Relaxed structures from a DFT study of SiF3 adsorbed on bare Cu(111)

They can include metastable forms and reference structures, such as a clean host or a free molecule. Learned potentials proposed many of the starting structures, and made any amorphous part.

A slab (64 Cu, 3 F and 1 Si atoms), relaxed in r2SCAN+rVV10 with the first 32 atoms held:
68
Lattice="10.07 0 0 -5.035 8.7209 0 0 0 23" pbc="T T F"
Cu 0 1.454 5
Cu 2.518 1.454 5
Cu 5.035 1.454 5
Cu 7.553 1.454 5
Cu -1.259 3.634 5
Cu 1.259 3.634 5
Cu 3.776 3.634 5
Cu 6.294 3.634 5
Cu -2.518 5.814 5
Cu 0 5.814 5
Cu 2.518 5.814 5
Cu 5.035 5.814 5
Cu -3.776 7.994 5
Cu -1.259 7.994 5
Cu 1.259 7.994 5
Cu 3.776 7.994 5
Cu 1.259 0.727 7.056
Cu 3.776 0.727 7.056
Cu 6.294 0.727 7.056
Cu 8.811 0.727 7.056
Cu 0 2.907 7.056
Cu 2.518 2.907 7.056
Cu 5.035 2.907 7.056
Cu 7.553 2.907 7.056
Cu -1.259 5.087 7.056
Cu 1.259 5.087 7.056
Cu 3.776 5.087 7.056
Cu 6.294 5.087 7.056
Cu -2.518 7.267 7.056
Cu 0 7.267 7.056
Cu 2.518 7.267 7.056
Cu 5.035 7.267 7.056
Cu 2.489 0.015 9.093
Cu 5.001 0.023 9.08
Cu 7.512 0.019 9.107
Cu 10.037 0.019 9.103
Cu 1.226 2.197 9.103
Cu 3.744 2.192 9.107
Cu 6.252 2.196 9.11
Cu 8.775 2.201 9.097
Cu -0.038 4.385 9.103
Cu 2.481 4.379 9.097
Cu 5.001 4.381 9.099
Cu 7.517 4.381 9.097
Cu -1.296 6.568 9.098
Cu 1.216 6.563 9.105
Cu 3.742 6.56 9.101
Cu 6.264 6.564 9.104
Cu -0.047 1.479 11.13
Cu 2.466 1.479 11.133
Cu 7.512 1.481 11.129
Cu -1.307 3.658 11.131
Cu 1.213 3.658 11.126
Cu 3.732 3.663 11.124
Cu 6.249 3.661 11.13
Cu -2.564 5.835 11.131
Cu -0.05 5.832 11.137
Cu 2.476 5.836 11.126
Cu 4.992 5.837 11.132
Cu -3.82 8.017 11.135
Cu -1.291 8.025 11.137
Cu 1.216 8.02 11.138
Cu 3.732 8.018 11.129
Cu 4.992 1.48 11.153
Si -0.9 8.351 13.334
F 4.586 1.089 13.818
F 0.198 7.384 13.97
F -2.223 8.058 14.166

A slab (64 Cu, 3 F and 1 Si atoms), relaxed in r2SCAN+rVV10 with the first 32 atoms held:
68
Lattice="10.07 0 0 -5.035 8.7209 0 0 0 23" pbc="T T F"
Cu 0 1.454 5
Cu 2.518 1.454 5
Cu 5.035 1.454 5
Cu 7.553 1.454 5
Cu -1.259 3.634 5
Cu 1.259 3.634 5
Cu 3.776 3.634 5
Cu 6.294 3.634 5
Cu -2.518 5.814 5
Cu 0 5.814 5
Cu 2.518 5.814 5
Cu 5.035 5.814 5
Cu -3.776 7.994 5
Cu -1.259 7.994 5
Cu 1.259 7.994 5
Cu 3.776 7.994 5
Cu 1.259 0.727 7.056
Cu 3.776 0.727 7.056
Cu 6.294 0.727 7.056
Cu 8.811 0.727 7.056
Cu 0 2.907 7.056
Cu 2.518 2.907 7.056
Cu 5.035 2.907 7.056
Cu 7.553 2.907 7.056
Cu -1.259 5.087 7.056
Cu 1.259 5.087 7.056
Cu 3.776 5.087 7.056
Cu 6.294 5.087 7.056
Cu -2.518 7.267 7.056
Cu 0 7.267 7.056
Cu 2.518 7.267 7.056
Cu 5.035 7.267 7.056
Cu 2.48 0.022 9.101
Cu 5 0.019 9.098
Cu 7.519 0.02 9.097
Cu 10.035 0.022 9.099
Cu 1.22 2.21 9.1
Cu 3.736 2.202 9.105
Cu 6.259 2.199 9.101
Cu 8.782 2.202 9.102
Cu -0.033 4.381 9.087
Cu 2.482 4.38 9.085
Cu 4.995 4.38 9.106
Cu 7.52 4.379 9.103
Cu -1.287 6.554 9.113
Cu 1.222 6.552 9.106
Cu 3.736 6.558 9.102
Cu 6.258 6.562 9.097
Cu -0.047 1.472 11.135
Cu 2.471 1.477 11.133
Cu 4.992 1.476 11.13
Cu 7.508 1.474 11.13
Cu -1.306 3.652 11.128
Cu 1.214 3.668 11.136
Cu 3.734 3.656 11.139
Cu 6.25 3.657 11.129
Cu -2.568 5.838 11.127
Cu 2.478 5.839 11.134
Cu 4.992 5.841 11.129
Cu -3.823 8.019 11.13
Cu -1.304 8.021 11.126
Cu 1.217 8.023 11.125
Cu 3.73 8.018 11.131
Cu -0.045 5.84 11.159
Si 1.137 4.125 13.339
F 0.246 5.372 13.81
F 2.555 4.392 14.013
F 0.531 2.894 14.143

A slab (64 Cu, 3 F and 1 Si atoms), relaxed in r2SCAN+rVV10 with the first 32 atoms held:
68
Lattice="10.07 0 0 -5.035 8.7209 0 0 0 23" pbc="T T F"
Cu 0 1.454 5
Cu 2.518 1.454 5
Cu 5.035 1.454 5
Cu 7.553 1.454 5
Cu -1.259 3.634 5
Cu 1.259 3.634 5
Cu 3.776 3.634 5
Cu 6.294 3.634 5
Cu -2.518 5.814 5
Cu 0 5.814 5
Cu 2.518 5.814 5
Cu 5.035 5.814 5
Cu -3.776 7.994 5
Cu -1.259 7.994 5
Cu 1.259 7.994 5
Cu 3.776 7.994 5
Cu 1.259 0.727 7.056
Cu 3.776 0.727 7.056
Cu 6.294 0.727 7.056
Cu 8.811 0.727 7.056
Cu 0 2.907 7.056
Cu 2.518 2.907 7.056
Cu 5.035 2.907 7.056
Cu 7.553 2.907 7.056
Cu -1.259 5.087 7.056
Cu 1.259 5.087 7.056
Cu 3.776 5.087 7.056
Cu 6.294 5.087 7.056
Cu -2.518 7.267 7.056
Cu 0 7.267 7.056
Cu 2.518 7.267 7.056
Cu 5.035 7.267 7.056
Cu 2.484 0.012 9.104
Cu 4.995 0.017 9.105
Cu 7.517 0.021 9.097
Cu 10.037 0.016 9.104
Cu 1.222 2.199 9.097
Cu 3.742 2.201 9.098
Cu 6.258 2.202 9.098
Cu 8.773 2.204 9.102
Cu -0.042 4.386 9.108
Cu 2.483 4.38 9.1
Cu 5.006 4.383 9.104
Cu 7.514 4.388 9.097
Cu -1.291 6.562 9.081
Cu 1.216 6.559 9.111
Cu 3.743 6.561 9.101
Cu 6.267 6.557 9.095
Cu -0.046 1.479 11.126
Cu 2.474 1.482 11.124
Cu 4.989 1.479 11.131
Cu 7.504 1.478 11.131
Cu -1.31 3.651 11.131
Cu 1.217 3.655 11.125
Cu 3.733 3.657 11.131
Cu 6.247 3.655 11.133
Cu -2.55 5.846 11.14
Cu 2.476 5.838 11.127
Cu 4.992 5.838 11.132
Cu -3.827 8.02 11.137
Cu -1.302 8.021 11.14
Cu 1.216 8.025 11.129
Cu 3.729 8.019 11.13
Cu -0.043 5.841 11.153
Si -2.096 6.124 13.334
F -0.661 5.635 13.847
F -2.221 7.606 13.917
F 6.94 5.273 14.19

A slab (64 Cu, 3 F and 1 Si atoms), relaxed in rev-vdW-DF2 with the first 32 atoms held:
68
Lattice="10.204 0 0 -5.102 8.8369 0 0 0 23.3059" pbc="T T F"
Cu 0 1.473 5.066
Cu 2.551 1.473 5.066
Cu 5.102 1.473 5.066
Cu 7.653 1.473 5.066
Cu -1.276 3.682 5.066
Cu 1.276 3.682 5.066
Cu 3.826 3.682 5.066
Cu 6.378 3.682 5.066
Cu -2.551 5.891 5.066
Cu 0 5.891 5.066
Cu 2.551 5.891 5.066
Cu 5.102 5.891 5.066
Cu -3.826 8.1 5.066
Cu -1.276 8.1 5.066
Cu 1.276 8.1 5.066
Cu 3.826 8.1 5.066
Cu 1.276 0.737 7.15
Cu 3.826 0.737 7.15
Cu 6.378 0.737 7.15
Cu 8.928 0.737 7.15
Cu 0 2.946 7.15
Cu 2.551 2.946 7.15
Cu 5.102 2.946 7.15
Cu 7.653 2.946 7.15
Cu -1.276 5.155 7.15
Cu 1.276 5.155 7.15
Cu 3.826 5.155 7.15
Cu 6.378 5.155 7.15
Cu -2.551 7.364 7.15
Cu 0 7.364 7.15
Cu 2.552 7.364 7.15
Cu 5.102 7.364 7.15
Cu 2.519 0.017 9.217
Cu 5.071 0.018 9.216
Cu 7.621 0.02 9.218
Cu 10.17 0.021 9.22
Cu 1.239 2.229 9.222
Cu 3.795 2.226 9.219
Cu 6.351 2.229 9.22
Cu 8.894 2.237 9.22
Cu -0.035 4.436 9.208
Cu 2.515 4.436 9.223
Cu 5.073 4.436 9.221
Cu 7.627 4.434 9.209
Cu -1.308 6.638 9.222
Cu 1.24 6.643 9.221
Cu 3.794 6.647 9.215
Cu 6.35 6.641 9.226
Cu -0.038 1.492 11.28
Cu 2.515 1.492 11.278
Cu 5.063 1.491 11.28
Cu 7.611 1.488 11.28
Cu -1.312 3.711 11.296
Cu 1.241 3.701 11.281
Cu 3.79 3.702 11.277
Cu 6.337 3.697 11.276
Cu -2.588 5.916 11.291
Cu -0.036 5.917 11.281
Cu 2.514 5.915 11.276
Cu 5.06 5.913 11.275
Cu -3.865 8.123 11.276
Cu -1.312 8.125 11.276
Cu 1.236 8.122 11.281
Cu 3.786 8.122 11.278
Si -1.317 4.024 13.546
F -2.407 5.07 14.11
F 0.078 4.532 14.171
F 8.569 2.652 14.32

A slab (64 Cu, 3 F and 1 Si atoms), relaxed in vdW-DF2 with the first 32 atoms held:
68
Lattice="10.6168 0 0 -5.3084 9.1944 0 0 0 24.2489" pbc="T T F"
Cu 0 1.533 5.271
Cu 2.655 1.533 5.271
Cu 5.308 1.533 5.271
Cu 7.963 1.533 5.271
Cu -1.327 3.831 5.271
Cu 1.327 3.831 5.271
Cu 3.981 3.831 5.271
Cu 6.636 3.831 5.271
Cu -2.655 6.13 5.271
Cu 0 6.13 5.271
Cu 2.655 6.13 5.271
Cu 5.308 6.13 5.271
Cu -3.981 8.428 5.271
Cu -1.327 8.428 5.271
Cu 1.327 8.428 5.271
Cu 3.981 8.428 5.271
Cu 1.327 0.766 7.439
Cu 3.981 0.766 7.439
Cu 6.636 0.766 7.439
Cu 9.289 0.766 7.439
Cu 0 3.065 7.439
Cu 2.655 3.065 7.439
Cu 5.308 3.065 7.439
Cu 7.963 3.065 7.439
Cu -1.327 5.363 7.439
Cu 1.327 5.363 7.439
Cu 3.981 5.363 7.439
Cu 6.636 5.363 7.439
Cu -2.655 7.662 7.439
Cu 0 7.662 7.439
Cu 2.655 7.662 7.439
Cu 5.308 7.662 7.439
Cu 2.633 0.012 9.587
Cu 5.288 0.011 9.586
Cu 7.942 0.014 9.587
Cu 10.592 0.015 9.586
Cu 1.3 2.315 9.591
Cu 3.96 2.311 9.587
Cu 6.622 2.313 9.589
Cu 9.265 2.33 9.604
Cu -0.038 4.601 9.604
Cu 2.628 4.61 9.589
Cu 5.29 4.61 9.587
Cu 7.96 4.6 9.601
Cu -1.348 6.9 9.589
Cu 1.305 6.906 9.585
Cu 3.959 6.908 9.584
Cu 6.615 6.904 9.59
Cu -0.011 1.527 11.726
Cu 2.639 1.54 11.739
Cu 5.283 1.539 11.741
Cu 7.928 1.522 11.73
Cu 1.328 3.843 11.732
Cu 3.963 3.843 11.74
Cu 6.597 3.837 11.725
Cu 2.637 6.145 11.74
Cu 5.284 6.142 11.737
Cu -2.68 6.162 11.731
Cu -0.011 6.161 11.725
Cu -4.003 8.441 11.74
Cu -1.346 8.446 11.741
Cu 1.306 8.438 11.746
Cu 3.96 8.435 11.739
Cu -1.346 3.841 11.851
Si -1.365 3.847 14.166
F 8.574 2.523 14.819
F 0.114 3.928 14.832
F -2.18 5.093 14.817

The free adsorbate (3 F and 1 Si atoms, net moment 1 μB), relaxed in rev-vdW-DF2:
4
pbc="F F F"
Si -0.057 -0.306 0.293
F 1.493 0.01 0.093
F -0.655 -0.751 -1.116
F -0.781 1.047 0.73

The free adsorbate (3 F and 1 Si atoms, net moment 1 μB), relaxed in vdW-DF2:
4
pbc="F F F"
Si -0.057 -0.308 0.295
F 1.507 0.01 0.094
F -0.661 -0.758 -1.126
F -0.788 1.056 0.737
